Relaxed surfaces of Bi2YMgNi (R3m)

Miller indices refer to the conventional cell with roughly a = 4.4 Å, c = 42.3 Å. A slab's termination, or an adsorbate's site, needn't be the most stable one. Unless it was free, the lattice is the bulk crystal's, which may come from another functional.

A (01-12) slab (12 Bi, 6 Mg, 6 Ni and 6 Y atoms), relaxed in r2SCAN+rVV10 with the first 14 atoms held:
30
Lattice="4.387 0 0 0 14.7967 0 0 0 27.4665" pbc="T T F"
Y 0 4.179 11.426
Mg 2.193 11.389 11.393
Bi 2.193 1.986 12.33
Bi 0 9.593 12.367
Ni 0 12.174 12.815
Mg 0 0.025 13.275
Y 2.193 7.548 13.297
Bi 0 5.508 14.228
Bi 2.193 12.871 14.221
Ni 2.193 0.712 14.68
Mg 0 10.739 15.136
Y 2.193 3.529 15.169
Bi 0 1.335 16.073
Bi 2.193 8.943 16.11
Mg 0 11.836 8.105
Bi 2.193 10.128 8.381
Ni 2.193 12.687 9.239
Mg 2.193 0.584 9.717
Y 0 8.214 9.662
Bi 2.193 6.095 10.297
Bi 0 13.561 10.454
Ni 0 1.32 11.061
Ni 2.193 11.556 16.526
Y 0 6.863 16.96
Mg 2.193 14.18 16.998
Bi 0 12.255 17.808
Bi 2.193 4.938 18.091
Ni 0 0.042 18.382
Y 0 2.898 18.837
Bi 2.193 0.68 19.675

A (01-15) slab (12 Bi, 6 Mg, 6 Ni and 6 Y atoms), relaxed in r2SCAN+rVV10 with the first 10 atoms held:
30
Lattice="4.387 0 0 2.1935 15.8941 0 0 0 25.367" pbc="T T F"
Mg 4.387 7.576 11.135
Bi 2.193 5.601 11.658
Ni 2.193 12.319 11.814
Y 4.387 3.394 12.08
Bi 2.193 1.193 12.504
Ni 2.193 8.004 12.701
Y 2.193 14.941 12.953
Bi 4.387 12.596 13.315
Mg 2.193 10.468 13.772
Bi 4.387 8.35 14.232
Bi 4.387 7.12 7.911
Mg 2.193 8.893 8.047
Ni 4.387 14.027 8.614
Y 2.193 4.968 8.69
Bi 4.387 2.77 8.838
Ni 4.387 9.354 9.366
Y 2.193 0.661 9.492
Bi 2.193 14.138 9.825
Mg 4.387 11.924 10.283
Bi 2.193 9.892 10.786
Mg 2.193 5.964 14.588
Ni 4.387 10.816 15.29
Bi 4.387 3.992 15.374
Y 2.193 1.747 15.508
Ni 4.387 6.516 16.177
Bi 2.193 15.523 16.156
Y 4.387 13.346 16.367
Bi 2.193 11.012 16.847
Mg 4.387 8.962 17.143
Bi 2.193 6.778 17.508

A (01-18) slab (16 Bi, 8 Mg, 8 Ni and 8 Y atoms), relaxed in r2SCAN+rVV10 with the first 18 atoms held:
40
Lattice="4.387 0 0 0 17.753 0 0 0 27.7568" pbc="T T F"
Mg 2.193 6.783 12.27
Bi 0 9.101 12.339
Mg 2.193 11.269 12.303
Bi 0 13.446 12.274
Bi 0 0.255 12.36
Y 2.193 2.497 12.376
Bi 0 4.744 12.395
Y 2.193 15.816 12.378
Ni 0 6.894 13.89
Ni 0 11.3 13.867
Mg 0 4.614 15.389
Mg 0 9.101 15.423
Bi 2.193 11.277 15.393
Y 0 0.329 15.496
Bi 2.193 2.575 15.515
Bi 2.193 6.933 15.459
Y 0 13.647 15.498
Bi 2.193 15.839 15.479
Ni 0 11.218 8.044
Bi 2.193 2.422 9.086
Bi 2.193 15.679 9.136
Bi 2.193 6.907 9.172
Mg 0 13.645 9.245
Y 0 0.191 9.335
Y 0 4.638 9.349
Mg 0 8.885 9.262
Bi 2.193 11.284 9.253
Ni 2.193 9.011 10.777
Ni 2.193 13.499 10.754
Ni 2.193 9.173 16.997
Ni 2.193 4.665 17.09
Mg 2.193 2.178 18.348
Mg 2.193 6.95 18.421
Y 2.193 11.534 18.528
Y 2.193 15.933 18.519
Bi 0 4.713 18.602
Bi 0 9.17 18.573
Bi 0 13.671 18.743
Bi 0 0.349 18.804
Ni 0 6.934 19.746

A (0 1 -1 11) slab (32 Bi, 16 Mg, 16 Ni and 16 Y atoms), relaxed in r2SCAN+rVV10 with the first 30 atoms held:
80
Lattice="8.774 0 0 2.1935 20.164 0 0 0 26.2872" pbc="T T F"
Y 4.387 4.021 11.475
Y 8.774 4.021 11.475
Ni 4.387 15.137 11.587
Ni 8.774 15.137 11.587
Bi 2.193 6.189 11.795
Bi 6.58 6.189 11.795
Y 4.387 8.402 12.158
Y 8.774 8.402 12.158
Ni 4.387 19.494 12.247
Ni 8.774 19.494 12.247
Bi 2.193 10.619 12.525
Bi 6.58 10.619 12.525
Mg 4.387 12.653 12.716
Mg 8.774 12.653 12.716
Bi 2.193 14.933 13.144
Bi 6.58 14.933 13.144
Mg 4.387 17.08 13.444
Mg 8.774 17.08 13.444
Bi 2.193 19.235 13.751
Bi 6.58 19.235 13.751
Y 2.193 1.396 14.221
Y 6.58 1.396 14.221
Ni 2.193 12.513 14.334
Ni 6.58 12.513 14.334
Bi 4.387 3.565 14.542
Bi 8.774 3.565 14.542
Y 2.193 5.778 14.905
Y 6.58 5.778 14.905
Ni 2.193 16.869 14.994
Ni 6.58 16.869 14.994
Bi 10.964 20.16 7.735
Bi 4.388 4.368 8.088
Mg 2.14 2.509 8.187
Mg 6.634 2.504 8.184
Bi 8.772 4.49 8.3
Y 2.201 6.641 8.809
Y 6.573 6.643 8.805
Bi 4.388 8.869 8.893
Bi 8.773 8.87 8.888
Ni 2.194 17.962 9.019
Ni 6.581 17.657 9.183
Ni 8.774 1.953 9.438
Y 2.19 11.028 9.497
Y 6.584 11.031 9.509
Ni 4.389 2.187 9.636
Bi 4.376 13.286 9.668
Bi 8.785 13.29 9.667
Mg 2.194 15.274 10.033
Mg 6.58 15.2 10.066
Bi 4.349 17.571 10.367
Bi 8.813 17.572 10.367
Mg 6.58 19.768 10.723
Mg 2.195 19.803 10.752
Bi 2.197 1.69 11.055
Bi 6.578 1.688 11.054
Bi 4.335 7.996 15.18
Bi 8.825 7.991 15.177
Mg 6.58 9.986 15.348
Mg 2.193 10.046 15.513
Bi 4.389 12.223 15.937
Bi 8.771 12.221 15.938
Mg 2.194 14.469 16.107
Mg 6.58 14.474 16.102
Bi 4.387 16.642 16.561
Bi 8.775 16.637 16.561
Y 2.18 18.997 16.877
Y 6.594 18.989 16.876
Ni 4.638 9.808 16.979
Ni 8.524 9.804 16.975
Bi 2.194 0.892 17.438
Bi 6.58 0.925 17.436
Ni 4.391 14.26 17.427
Ni 8.77 14.256 17.427
Y 4.346 3.176 17.553
Y 8.815 3.179 17.555
Mg 4.467 7.143 17.92
Mg 8.693 7.143 17.921
Bi 6.58 5.222 18.14
Bi 2.194 5.354 18.201
Bi 6.583 9.482 18.537
